Relaxed structures from a DFT study of Th at the coincidence interface of Ir(111) with Ti(0001)

They can include metastable forms and reference structures, such as a clean host or a free molecule. Learned potentials proposed many of the starting structures, and made any amorphous part.

A slab (Ir96ThTi52, net moment 10 μB), relaxed in r2SCAN with the first 29 atoms held:
149
Lattice="10.8748 0 0 -5.4374 9.4178 0 0 0 33.02" pbc="T T F"
Ti -0.003 6.283 13.247
Ti 9.043 0.296 13.292
Ti 1.164 1.442 13.292
Ti 4.13 2.063 13.284
Ti 7.022 2.554 13.284
Ti -1.007 3.311 13.296
Ti 2.098 4.223 13.311
Ti 5.151 4.813 13.284
Ti -2.836 5.494 13.311
Ti 3.072 6.899 13.296
Ti 6.096 7.692 13.292
Ti -2.074 8.638 13.296
Ti 0.731 9.131 13.311
Ir 4.12 0.722 15.404
Ir 6.867 0.849 15.409
Ir 2.732 3.05 15.409
Ir 5.435 3.143 15.382
Ir 0.083 3.153 15.443
Ir 8.189 3.216 15.404
Ir -1.328 5.503 15.405
Ir 1.335 5.525 15.405
Ir 3.995 5.492 15.404
Ir 6.705 5.531 15.409
Ir -2.756 7.773 15.443
Ir -0.016 7.82 15.405
Ir 2.665 7.922 15.443
Ir 1.378 0.697 15.53
Ir 9.582 0.853 15.53
Ir 5.344 7.88 15.53
Th 4.435 6.051 4.432
Ti -3.434 7.211 6.411
Ti 2.614 8.569 6.429
Ti 5.444 9.343 6.447
Ti 2.881 0.744 6.506
Ti 5.846 1.493 6.459
Ti 8.794 2.113 6.537
Ti 0.85 2.977 6.455
Ti 6.543 4.416 6.504
Ti -1.306 5.054 6.488
Ti 1.802 5.822 6.467
Ti -0.39 7.98 6.456
Ti 3.793 3.766 6.557
Ti 4.635 6.527 7.006
Ti 1.194 1.285 8.638
Ti -2.989 5.595 8.63
Ti -0.006 6.264 8.607
Ti -2.056 8.431 8.599
Ti 0.884 9.217 8.589
Ti 9.234 0.366 8.655
Ti 4.17 1.918 8.651
Ti 7.129 2.663 8.655
Ti -0.842 3.386 8.652
Ti 2.084 4.136 8.665
Ti 2.793 7.042 8.819
Ti 6.025 7.892 8.797
Ti 5.069 4.708 8.901
Ti 2.861 0.717 11.017
Ti 5.797 1.447 11.031
Ti 8.788 2.11 11.03
Ti 0.839 2.978 11.011
Ti -1.247 5.052 10.985
Ti 1.657 5.806 11.012
Ti 4.654 6.595 11.011
Ti -3.244 7.192 11.013
Ti -0.431 7.988 10.975
Ti 2.411 8.715 11.02
Ti -0.009 0.046 11.079
Ti 3.707 3.633 11.06
Ti 6.8 4.309 11.062
Ir 5.451 0.017 17.704
Ir 8.162 0.047 17.727
Ir 1.389 2.331 17.727
Ir 4.093 2.348 17.708
Ir -1.35 2.399 17.729
Ir 6.795 2.379 17.708
Ir 0.018 4.713 17.701
Ir 2.72 4.693 17.705
Ir 5.417 4.704 17.708
Ir 8.135 4.721 17.704
Ir -1.373 7.05 17.701
Ir 1.348 7.086 17.701
Ir 4.036 7.058 17.729
Ir 6.754 7.054 17.727
Ir -2.693 9.392 17.729
Ir -0.002 0.004 17.76
Ir 0.003 1.578 19.936
Ir 2.73 1.56 19.927
Ir 5.446 1.572 19.921
Ir 8.161 1.592 19.927
Ir -1.359 3.944 19.923
Ir 1.359 3.922 19.924
Ir 4.071 3.921 19.92
Ir 6.793 3.937 19.921
Ir -2.726 6.287 19.924
Ir -0.001 6.283 19.921
Ir 2.703 6.277 19.924
Ir 5.418 6.28 19.927
Ir -4.077 8.632 19.936
Ir -1.347 8.629 19.923
Ir 1.365 8.64 19.924
Ir 4.072 8.639 19.936
Ir 4.08 0.789 22.147
Ir 6.796 0.789 22.148
Ir 2.717 3.143 22.148
Ir 5.436 3.143 22.142
Ir 8.153 3.146 22.147
Ir 4.076 5.495 22.147
Ir 6.795 5.498 22.148
Ir 1.361 0.788 22.152
Ir 9.513 0.791 22.152
Ir -0.001 3.147 22.151
Ir -1.36 5.498 22.151
Ir 1.357 5.498 22.151
Ir -2.716 7.85 22.152
Ir 5.435 7.85 22.152
Ir -0.001 7.852 22.151
Ir 2.714 7.85 22.152
Ir -0.001 0.005 24.358
Ir 2.72 0.003 24.358
Ir 5.438 0.004 24.359
Ir 8.155 0.005 24.359
Ir -1.361 2.361 24.358
Ir 1.359 2.358 24.359
Ir 4.078 2.357 24.357
Ir 6.795 2.36 24.357
Ir -2.721 4.715 24.359
Ir -0.002 4.714 24.361
Ir 2.717 4.711 24.359
Ir 5.434 4.712 24.357
Ir -4.08 7.067 24.359
Ir -1.359 7.067 24.361
Ir 1.358 7.067 24.361
Ir 4.075 7.066 24.358
Ir 0 1.574 26.53
Ir 2.718 1.573 26.529
Ir 5.439 1.574 26.529
Ir 8.157 1.574 26.53
Ir -1.362 3.929 26.531
Ir 1.357 3.927 26.531
Ir 4.077 3.926 26.529
Ir 6.795 3.93 26.529
Ir -2.719 6.285 26.532
Ir -0.001 6.283 26.532
Ir 2.719 6.28 26.531
Ir 5.436 6.283 26.529
Ir -4.078 8.637 26.53
Ir -1.358 8.639 26.531
Ir 1.362 8.636 26.532
Ir 4.078 8.637 26.53
